Relaxed structures: Al3Sc(111) on AlF3(11−20) (rhombohedral trifluoride structure)

The metal film is strained to fit the substrate, and the learned potential PET-MAD placed it. DFT then relaxed the substrate's upper half and the film's two nearest planes, with the rest of the film rigid.

The substrate's slab alone (32 Al and 96 F atoms), relaxed in r2SCAN+rVV10:
128
Lattice="-0.5675 -9.9883 0 13.5837 -4.9942 0 0 0 30.4616" pbc="T T F"
F 6.834 -10.861 5.5
F 2.43 -9.116 5.5
F 9.364 -9.116 5.5
F 0.184 -5.866 5.5
F 7.118 -5.866 5.5
F 2.714 -4.122 5.5
F 9.648 -4.122 5.5
F 0.468 -0.872 5.5
F 4.632 -9.988 6.392
F 11.566 -9.988 6.392
F 4.916 -4.994 6.392
F 11.85 -4.994 6.392
Al 6.379 -10.045 6.851
Al 2.885 -9.931 6.85
Al 9.819 -9.931 6.85
Al -0.271 -5.051 6.851
Al 6.663 -5.051 6.851
Al 3.169 -4.937 6.85
Al 10.103 -4.937 6.85
Al 0.013 -0.057 6.851
F 1.165 -9.989 7.477
F 8.099 -9.989 7.477
F 1.449 -4.995 7.477
F 8.383 -4.995 7.477
F 12.808 -13.452 7.646
F 10.041 -11.519 7.646
F 6.158 -8.458 7.646
F 13.092 -8.458 7.646
F 3.391 -6.525 7.646
F 10.324 -6.525 7.646
F 6.442 -3.464 7.646
F 3.674 -1.531 7.646
F 5.933 -11.019 8.249
F 12.866 -11.019 8.249
F 3.332 -8.957 8.248
F 10.265 -8.957 8.248
F 6.216 -6.025 8.249
F 13.15 -6.025 8.249
F 3.615 -3.963 8.248
F 10.549 -3.963 8.248
F 7.957 -12.485 8.707
F 1.307 -7.491 8.707
F 8.241 -7.491 8.707
F 1.591 -2.497 8.707
Al 9.684 -12.458 9.167
Al -0.419 -7.519 9.167
Al 3.034 -7.463 9.167
Al 6.514 -7.519 9.167
Al 9.968 -7.464 9.167
Al -0.136 -2.525 9.167
Al 3.318 -2.469 9.167
Al 6.798 -2.525 9.167
F 11.424 -12.486 9.636
F 4.774 -7.491 9.636
F 11.708 -7.491 9.636
F 5.058 -2.497 9.636
F 2.492 -10.984 10.129
F 9.426 -10.984 10.129
F -0.16 -8.992 10.129
F 6.774 -8.992 10.129
F 2.776 -5.99 10.129
F 9.709 -5.99 10.129
F 0.124 -3.998 10.129
F 7.057 -3.998 10.129
F 9.303 -13.458 10.633
F 6.604 -11.517 10.639
F 2.652 -8.464 10.632
F 9.587 -8.465 10.633
F -0.044 -6.523 10.637
F 6.889 -6.523 10.638
F 2.936 -3.471 10.632
F 0.239 -1.529 10.638
F 4.64 -9.971 11.108
F 11.571 -9.982 11.107
F 4.923 -4.981 11.109
F 11.857 -4.983 11.106
Al 2.899 -9.958 11.575
Al 6.375 -10.019 11.58
Al 9.833 -9.959 11.578
Al -0.276 -5.027 11.578
Al 3.181 -4.964 11.577
Al 6.659 -5.025 11.579
Al 10.117 -4.964 11.576
Al 0.009 -0.032 11.578
F 1.169 -10.005 12.027
F 8.104 -10.005 12.028
F 1.452 -5.009 12.027
F 8.388 -5.011 12.028
F 12.746 -13.535 12.528
F 10.132 -11.465 12.479
F 6.102 -8.545 12.542
F 13.021 -8.541 12.525
F 3.486 -6.473 12.469
F 10.423 -6.475 12.467
F 6.377 -3.551 12.538
F 3.775 -1.482 12.46
F 6.014 -10.959 13.105
F 12.95 -10.959 13.104
F 3.244 -9.028 13.096
F 10.187 -9.026 13.098
F 6.301 -5.963 13.103
F 13.232 -5.963 13.105
F 3.529 -4.034 13.098
F 10.471 -4.036 13.097
F 7.957 -12.533 13.286
F 1.306 -7.528 13.28
F 8.245 -7.538 13.287
F 1.591 -2.529 13.26
Al 9.679 -12.425 13.885
Al -0.415 -7.537 13.914
Al 6.522 -7.526 13.923
Al 3.027 -7.424 13.878
Al 9.968 -7.42 13.879
Al -0.126 -2.543 13.909
Al 6.801 -2.538 13.921
Al 3.307 -2.425 13.87
F 4.763 -7.531 14.348
F 11.418 -12.513 14.355
F 11.704 -7.522 14.357
F 5.039 -2.528 14.352
F 2.607 -6.467 15.149
F 9.545 -6.457 15.143
F 2.876 -1.454 15.123
F 9.248 -11.505 15.175
F 0.057 -8.172 15.348
F 0.362 -3.193 15.337
F 6.995 -8.07 15.392
F 7.274 -3.111 15.383

The substrate's slab alone (32 Al and 96 F atoms), relaxed in r2SCAN+rVV10:
128
Lattice="-0.5675 -9.9883 0 13.5837 -4.9942 0 0 0 30.4616" pbc="T T F"
F 6.834 -10.861 5.5
F 2.43 -9.116 5.5
F 9.364 -9.116 5.5
F 0.184 -5.866 5.5
F 7.118 -5.866 5.5
F 2.714 -4.122 5.5
F 9.648 -4.122 5.5
F 0.468 -0.872 5.5
F 4.632 -9.988 6.392
F 11.566 -9.988 6.392
F 4.916 -4.994 6.392
F 11.85 -4.994 6.392
Al 6.379 -10.045 6.851
Al 2.885 -9.931 6.85
Al 9.819 -9.931 6.85
Al -0.271 -5.051 6.851
Al 6.663 -5.051 6.851
Al 3.169 -4.937 6.85
Al 10.103 -4.937 6.85
Al 0.013 -0.057 6.851
F 1.165 -9.989 7.477
F 8.099 -9.989 7.477
F 1.449 -4.995 7.477
F 8.383 -4.995 7.477
F 12.808 -13.452 7.646
F 10.041 -11.519 7.646
F 6.158 -8.458 7.646
F 13.092 -8.458 7.646
F 3.391 -6.525 7.646
F 10.324 -6.525 7.646
F 6.442 -3.464 7.646
F 3.674 -1.531 7.646
F 5.933 -11.019 8.249
F 12.866 -11.019 8.249
F 3.332 -8.957 8.248
F 10.265 -8.957 8.248
F 6.216 -6.025 8.249
F 13.15 -6.025 8.249
F 3.615 -3.963 8.248
F 10.549 -3.963 8.248
F 7.957 -12.485 8.707
F 1.307 -7.491 8.707
F 8.241 -7.491 8.707
F 1.591 -2.497 8.707
Al 9.684 -12.458 9.167
Al -0.419 -7.519 9.167
Al 3.034 -7.463 9.167
Al 6.514 -7.519 9.167
Al 9.968 -7.464 9.167
Al -0.136 -2.525 9.167
Al 3.318 -2.469 9.167
Al 6.798 -2.525 9.167
F 11.424 -12.486 9.636
F 4.774 -7.491 9.636
F 11.708 -7.491 9.636
F 5.058 -2.497 9.636
F 2.492 -10.984 10.129
F 9.426 -10.984 10.129
F -0.16 -8.992 10.129
F 6.774 -8.992 10.129
F 2.776 -5.99 10.129
F 9.709 -5.99 10.129
F 0.124 -3.998 10.129
F 7.057 -3.998 10.129
F 9.308 -13.454 10.637
F 6.607 -11.516 10.637
F 2.658 -8.46 10.637
F 9.591 -8.46 10.637
F -0.043 -6.522 10.637
F 6.891 -6.522 10.637
F 2.941 -3.466 10.637
F 0.241 -1.528 10.637
F 4.632 -9.989 11.107
F 11.566 -9.989 11.107
F 4.916 -4.995 11.107
F 11.85 -4.995 11.107
Al 2.895 -9.957 11.578
Al 6.37 -10.02 11.578
Al 9.828 -9.957 11.578
Al -0.28 -5.026 11.578
Al 3.178 -4.963 11.578
Al 6.654 -5.026 11.578
Al 10.112 -4.963 11.578
Al 0.004 -0.032 11.578
F 1.165 -9.988 12.027
F 8.099 -9.988 12.027
F 1.449 -4.994 12.027
F 8.383 -4.994 12.027
F 12.723 -13.52 12.497
F 10.125 -11.451 12.498
F 6.074 -8.526 12.497
F 13.007 -8.526 12.497
F 3.475 -6.456 12.498
F 10.409 -6.456 12.498
F 6.357 -3.532 12.497
F 3.759 -1.462 12.498
F 6.018 -10.954 13.104
F 12.951 -10.954 13.104
F 3.248 -9.024 13.104
F 10.182 -9.024 13.104
F 6.301 -5.959 13.104
F 13.235 -5.959 13.104
F 3.532 -4.029 13.104
F 10.466 -4.029 13.104
F 7.958 -12.485 13.265
F 1.308 -7.491 13.265
F 8.242 -7.491 13.265
F 1.591 -2.497 13.265
Al 9.678 -12.427 13.894
Al -0.412 -7.551 13.893
Al 6.522 -7.551 13.893
Al 3.028 -7.433 13.894
Al 9.961 -7.433 13.894
Al -0.128 -2.557 13.893
Al 6.805 -2.557 13.893
Al 3.311 -2.439 13.894
F 11.425 -12.485 14.355
F 4.775 -7.491 14.355
F 11.709 -7.491 14.355
F 5.059 -2.497 14.355
F 9.22 -11.606 15.241
F 0.045 -8.377 15.238
F 6.979 -8.376 15.238
F 2.57 -6.612 15.241
F 9.504 -6.612 15.241
F 0.329 -3.382 15.238
F 7.262 -3.382 15.238
F 2.854 -1.618 15.241

The strained film alone (60 Al and 20 Sc atoms), relaxed in r2SCAN+rVV10:
80
Lattice="-0.5675 -9.9883 0 13.5837 -4.9942 0 0 0 30.4616" pbc="T T F"
Al 12.364 -14.191 17.339
Al 8.29 -11.789 17.337
Al 1.537 -9.25 17.271
Al 4.327 -9.197 17.339
Al 7.084 -9.25 17.271
Al 9.874 -9.197 17.339
Al 12.632 -9.25 17.271
Al 0.253 -6.795 17.337
Al 5.8 -6.795 17.337
Al 11.347 -6.795 17.337
Al 4.595 -4.255 17.271
Al 10.142 -4.255 17.271
Al 1.838 -4.203 17.339
Al 7.384 -4.203 17.339
Al 3.311 -1.801 17.337
Sc 5.524 -11.728 17.475
Sc 11.071 -11.728 17.475
Sc 3.035 -6.734 17.475
Sc 8.582 -6.734 17.475
Sc 0.545 -1.74 17.475
Al 6.91 -12.592 19.783
Al 9.647 -12.614 19.776
Al 12.458 -12.592 19.783
Sc 2.893 -10.095 19.831
Sc 8.44 -10.095 19.831
Al 0.122 -10.05 19.776
Al 5.669 -10.05 19.776
Al 11.216 -10.05 19.776
Al 1.61 -7.62 19.776
Al 4.421 -7.598 19.783
Al 7.157 -7.62 19.776
Al 9.968 -7.598 19.783
Al 12.704 -7.62 19.776
Sc 0.404 -5.101 19.831
Al 3.179 -5.056 19.776
Sc 5.951 -5.101 19.831
Al 8.726 -5.056 19.776
Sc 11.498 -5.101 19.831
Al 1.931 -2.604 19.783
Al 4.668 -2.626 19.776
Al 11.031 -13.425 22.187
Al 4.239 -10.928 22.187
Al 7.013 -10.928 22.187
Al 9.786 -10.928 22.187
Al 12.56 -10.928 22.187
Sc 0.221 -8.431 22.187
Al 2.994 -8.431 22.187
Sc 5.768 -8.431 22.187
Al 8.541 -8.431 22.187
Sc 11.315 -8.431 22.187
Al 1.749 -5.934 22.187
Al 4.523 -5.934 22.187
Al 7.296 -5.934 22.187
Al 10.07 -5.934 22.187
Al 12.843 -5.934 22.187
Al 0.504 -3.437 22.187
Sc 3.278 -3.437 22.187
Al 6.051 -3.437 22.187
Sc 8.825 -3.437 22.187
Al 2.033 -0.94 22.187
Al 12.37 -14.258 24.542
Sc 5.579 -11.761 24.542
Al 8.352 -11.761 24.542
Sc 11.126 -11.761 24.542
Al 1.56 -9.264 24.542
Al 4.334 -9.264 24.542
Al 7.107 -9.264 24.542
Al 9.881 -9.263 24.542
Al 12.654 -9.263 24.542
Al 0.315 -6.766 24.542
Sc 3.089 -6.766 24.542
Al 5.862 -6.766 24.542
Sc 8.636 -6.766 24.542
Al 11.409 -6.766 24.542
Al 1.844 -4.269 24.542
Al 4.617 -4.269 24.542
Al 7.391 -4.269 24.542
Al 10.164 -4.269 24.542
Sc 0.599 -1.772 24.542
Al 3.373 -1.772 24.542
